Relaxed surfaces of HfTi4N4 (I4/m)

Miller indices refer to the conventional cell with roughly a = 6.9 Å, c = 4.3 Å. A slab's termination, or an adsorbate's site, needn't be the most stable one. Unless it was free, the lattice is the bulk crystal's, which may come from another functional.

A (310) slab (4 Hf, 16 N and 16 Ti atoms), relaxed in r2SCAN:
36
Lattice="4.2207 0 0 2.1103 10.8052 0 0 0 21.7086" pbc="T T F"
N 4.221 4.344 7.529
N 4.221 8.61 7.532
Hf 4.221 2.122 7.586
N 2.11 6.498 7.604
N 2.11 10.756 7.557
Ti 2.11 4.512 7.705
Ti 2.11 8.602 7.667
Ti 4.221 6.528 7.775
Ti 4.221 10.591 7.785
Ti 4.221 4.299 9.645
N 4.221 2.154 9.704
N 2.11 4.328 9.683
N 2.11 0.03 9.795
Ti 4.221 0.063 9.81
Ti 2.11 6.404 9.835
N 4.221 6.426 9.766
Hf 4.221 8.627 9.835
Ti 2.11 2.16 9.86
Ti 2.11 0.001 11.849
N 2.11 2.131 11.913
Ti 4.221 2.098 11.899
Hf 2.11 4.339 11.873
N 2.11 6.54 11.943
Ti 4.221 6.562 11.873
N 4.221 0.007 12.005
N 4.221 8.638 12.026
Ti 2.11 8.667 12.064
Ti 2.11 2.375 13.923
Ti 2.11 6.438 13.934
Ti 4.221 4.364 14.041
Ti 4.221 8.454 14.003
Hf 4.221 0.039 14.123
N 4.221 6.468 14.105
N 4.221 2.211 14.152
N 2.11 4.357 14.177
N 2.11 8.622 14.179

A (310) slab with H added as an adsorbate (1 H, 8 Hf, 32 N and 32 Ti atoms), relaxed in r2SCAN with the first 36 atoms held:
73
Lattice="8.4413 0 0 2.1103 10.8052 0 0 0 21.7086" pbc="T T F"
Hf 4.221 2.122 6.336
Hf 8.441 2.122 6.336
N 4.221 4.344 6.279
N 8.441 4.344 6.279
N 4.221 8.61 6.282
N 8.441 8.61 6.282
N 2.11 10.756 6.307
N 6.331 10.756 6.307
N 2.11 6.498 6.354
N 6.331 6.498 6.354
Ti 2.11 8.602 6.417
Ti 6.331 8.602 6.417
Ti 2.11 4.512 6.455
Ti 6.331 4.512 6.455
Ti 4.221 6.528 6.525
Ti 8.441 6.528 6.525
Ti 4.221 10.591 6.535
Ti 8.441 10.591 6.535
N 2.11 4.328 8.433
Ti 4.221 4.299 8.395
N 6.331 4.328 8.433
Ti 8.441 4.299 8.395
N 2.11 0.03 8.545
N 6.331 0.03 8.545
N 4.221 2.154 8.454
N 8.441 2.154 8.454
N 4.221 6.426 8.516
N 8.441 6.426 8.516
Ti 4.221 0.063 8.56
Ti 8.441 0.063 8.56
Ti 2.11 2.16 8.61
Ti 6.331 2.16 8.61
Ti 2.11 6.404 8.585
Ti 6.331 6.404 8.585
Hf 4.221 8.627 8.585
Hf 8.441 8.627 8.585
N 2.111 2.14 10.647
Ti 4.225 2.091 10.648
Ti 8.437 2.092 10.648
Hf 6.333 4.327 10.629
Hf 2.11 4.351 10.619
Ti 4.223 6.546 10.615
Ti 8.439 6.572 10.622
Ti 4.22 10.799 10.591
Ti 8.441 10.796 10.594
N 6.33 2.108 10.686
N 2.108 6.547 10.696
N 6.333 6.536 10.694
N 0.014 0.006 10.778
N 4.207 0.005 10.777
N 4.221 8.625 10.77
Ti 2.116 8.668 10.82
Ti 6.326 8.666 10.817
N 8.441 8.654 10.792
Ti 2.112 2.405 12.641
Ti 6.332 2.352 12.695
Ti 2.109 6.443 12.686
Ti 6.331 6.433 12.682
Ti 4.219 4.364 12.797
Ti 8.443 4.363 12.786
Ti 4.222 8.435 12.768
Ti 8.439 8.48 12.764
Hf 0.237 0.03 12.905
Hf 3.983 0.027 12.903
N 4.205 2.205 12.895
N 8.456 2.209 12.894
N 6.333 4.336 12.928
N 2.107 4.388 12.929
N 4.222 6.445 12.867
N 8.439 6.483 12.856
N 2.105 8.607 12.914
N 6.335 8.6 12.91
H 4.222 10.135 13.768

A (310) slab with H added as an adsorbate (1 H, 8 Hf, 32 N and 32 Ti atoms), relaxed in r2SCAN with the first 36 atoms held:
73
Lattice="8.4413 0 0 2.1103 10.8052 0 0 0 21.7086" pbc="T T F"
Hf 4.221 2.122 6.336
Hf 8.441 2.122 6.336
N 4.221 4.344 6.279
N 8.441 4.344 6.279
N 4.221 8.61 6.282
N 8.441 8.61 6.282
N 2.11 10.756 6.307
N 6.331 10.756 6.307
N 2.11 6.498 6.354
N 6.331 6.498 6.354
Ti 2.11 8.602 6.417
Ti 6.331 8.602 6.417
Ti 2.11 4.512 6.455
Ti 6.331 4.512 6.455
Ti 4.221 6.528 6.525
Ti 8.441 6.528 6.525
Ti 4.221 10.591 6.535
Ti 8.441 10.591 6.535
N 2.11 4.328 8.433
Ti 4.221 4.299 8.395
N 6.331 4.328 8.433
Ti 8.441 4.299 8.395
N 2.11 0.03 8.545
N 6.331 0.03 8.545
N 4.221 2.154 8.454
N 8.441 2.154 8.454
N 4.221 6.426 8.516
N 8.441 6.426 8.516
Ti 4.221 0.063 8.56
Ti 8.441 0.063 8.56
Ti 2.11 2.16 8.61
Ti 6.331 2.16 8.61
Ti 2.11 6.404 8.585
Ti 6.331 6.404 8.585
Hf 4.221 8.627 8.585
Hf 8.441 8.627 8.585
Ti 4.224 2.101 10.643
Ti 8.439 2.102 10.643
Hf 2.114 4.334 10.625
Hf 6.329 4.339 10.622
Ti 4.22 6.559 10.623
Ti 8.442 6.553 10.62
Ti 4.22 10.804 10.589
Ti 8.441 10.804 10.592
N 2.11 2.122 10.667
N 6.331 2.13 10.662
N 2.111 6.537 10.696
N 6.33 6.538 10.696
N 4.225 0.005 10.76
N 8.437 0.005 10.759
N 4.221 8.641 10.781
N 8.442 8.633 10.775
Ti 2.111 8.659 10.811
Ti 6.331 8.66 10.811
Ti 2.111 2.369 12.673
Ti 6.331 2.381 12.672
Ti 2.11 6.435 12.688
Ti 6.331 6.439 12.687
Ti 8.441 8.445 12.749
H 2.11 0.105 12.753
Ti 4.216 4.359 12.789
Ti 8.446 4.357 12.792
Ti 4.22 8.444 12.753
Hf 4.291 0.04 12.873
Hf 8.369 0.04 12.873
N 4.227 2.215 12.902
N 8.434 2.214 12.901
N 2.11 4.353 12.931
N 6.331 4.362 12.926
N 4.22 6.468 12.864
N 8.441 6.458 12.859
N 2.106 8.614 12.928
N 6.335 8.615 12.929

A (310) slab (8 Hf, 32 N and 32 Ti atoms), relaxed in HSE06+D4 with the first 36 atoms held:
72
Lattice="8.4413 0 0 2.1103 10.8052 0 0 0 21.7086" pbc="T T F"
Hf 4.221 2.122 6.336
Hf 8.441 2.122 6.336
N 4.221 4.344 6.279
N 8.441 4.344 6.279
N 4.221 8.61 6.282
N 8.441 8.61 6.282
N 2.11 10.756 6.307
N 6.331 10.756 6.307
N 2.11 6.498 6.354
N 6.331 6.498 6.354
Ti 2.11 8.602 6.417
Ti 6.331 8.602 6.417
Ti 2.11 4.512 6.455
Ti 6.331 4.512 6.455
Ti 4.221 6.528 6.525
Ti 8.441 6.528 6.525
Ti 4.221 10.591 6.535
Ti 8.441 10.591 6.535
N 2.11 4.328 8.433
Ti 4.221 4.299 8.395
N 6.331 4.328 8.433
Ti 8.441 4.299 8.395
N 2.11 0.03 8.545
N 6.331 0.03 8.545
N 4.221 2.154 8.454
N 8.441 2.154 8.454
N 4.221 6.426 8.516
N 8.441 6.426 8.516
Ti 4.221 0.063 8.56
Ti 8.441 0.063 8.56
Ti 2.11 2.16 8.61
Ti 6.331 2.16 8.61
Ti 2.11 6.404 8.585
Ti 6.331 6.404 8.585
Hf 4.221 8.627 8.585
Hf 8.441 8.627 8.585
Ti 2.109 0.001 10.563
Ti 6.33 0.001 10.563
N 2.112 2.127 10.629
Ti 4.218 2.078 10.607
N 6.332 2.127 10.629
Ti 8.439 2.078 10.607
Hf 2.107 4.336 10.589
Hf 6.328 4.336 10.589
Ti 4.223 6.566 10.589
Ti 8.443 6.566 10.589
N 2.111 6.547 10.667
N 6.332 6.547 10.667
N 6.329 10.801 10.72
N 10.55 10.801 10.72
N 4.22 8.636 10.754
N 8.441 8.636 10.754
Ti 2.109 8.668 10.789
Ti 6.33 8.668 10.789
Ti 2.111 2.388 12.617
Ti 6.331 2.388 12.617
Ti 2.109 6.436 12.627
Ti 6.33 6.436 12.627
Ti 4.223 4.362 12.729
Ti 8.443 4.362 12.729
Ti 4.22 8.435 12.695
Ti 8.44 8.435 12.695
Hf 4.222 0.045 12.832
Hf 8.443 0.045 12.832
N 4.221 2.226 12.841
N 8.441 2.226 12.841
N 4.219 6.461 12.798
N 8.44 6.461 12.798
N 2.109 4.357 12.881
N 6.329 4.357 12.881
N 2.112 8.605 12.874
N 6.332 8.605 12.874

A (310) slab with H added as an adsorbate (1 H, 8 Hf, 32 N and 32 Ti atoms), relaxed in HSE06+D4 with the first 36 atoms held:
73
Lattice="8.4413 0 0 2.1103 10.8052 0 0 0 21.7086" pbc="T T F"
Hf 4.221 2.122 6.336
Hf 8.441 2.122 6.336
N 4.221 4.344 6.279
N 8.441 4.344 6.279
N 4.221 8.61 6.282
N 8.441 8.61 6.282
N 2.11 10.756 6.307
N 6.331 10.756 6.307
N 2.11 6.498 6.354
N 6.331 6.498 6.354
Ti 2.11 8.602 6.417
Ti 6.331 8.602 6.417
Ti 2.11 4.512 6.455
Ti 6.331 4.512 6.455
Ti 4.221 6.528 6.525
Ti 8.441 6.528 6.525
Ti 4.221 10.591 6.535
Ti 8.441 10.591 6.535
N 2.11 4.328 8.433
Ti 4.221 4.299 8.395
N 6.331 4.328 8.433
Ti 8.441 4.299 8.395
N 2.11 0.03 8.545
N 6.331 0.03 8.545
N 4.221 2.154 8.454
N 8.441 2.154 8.454
N 4.221 6.426 8.516
N 8.441 6.426 8.516
Ti 4.221 0.063 8.56
Ti 8.441 0.063 8.56
Ti 2.11 2.16 8.61
Ti 6.331 2.16 8.61
Ti 2.11 6.404 8.585
Ti 6.331 6.404 8.585
Hf 4.221 8.627 8.585
Hf 8.441 8.627 8.585
N 2.113 2.136 10.616
Ti 4.225 2.073 10.604
Ti 8.432 2.078 10.605
Hf 6.318 4.326 10.592
Hf 2.113 4.352 10.588
Ti 4.222 6.551 10.582
Ti 8.444 6.577 10.586
Ti 4.221 10.801 10.556
Ti 8.439 10.797 10.558
N 0.015 0 10.738
N 6.332 2.105 10.652
N 6.334 6.546 10.664
N 2.11 6.559 10.665
N 4.22 8.628 10.746
N 6.314 10.803 10.735
Ti 2.115 8.672 10.801
Ti 6.325 8.668 10.794
N 8.441 8.655 10.767
Ti 2.115 2.413 12.588
Ti 6.329 2.378 12.639
Ti 2.116 6.444 12.628
Ti 6.323 6.433 12.621
Ti 4.213 4.373 12.743
Ti 8.454 4.366 12.716
Ti 4.224 8.427 12.708
Ti 8.437 8.458 12.708
N 4.205 2.223 12.836
N 8.454 2.229 12.829
N 4.22 6.443 12.814
N 8.438 6.478 12.794
Hf 0.244 0.044 12.858
Hf 3.983 0.036 12.857
N 6.331 4.341 12.881
N 2.106 4.393 12.889
N 2.104 8.594 12.863
N 6.338 8.589 12.863
H 4.223 10.124 13.672
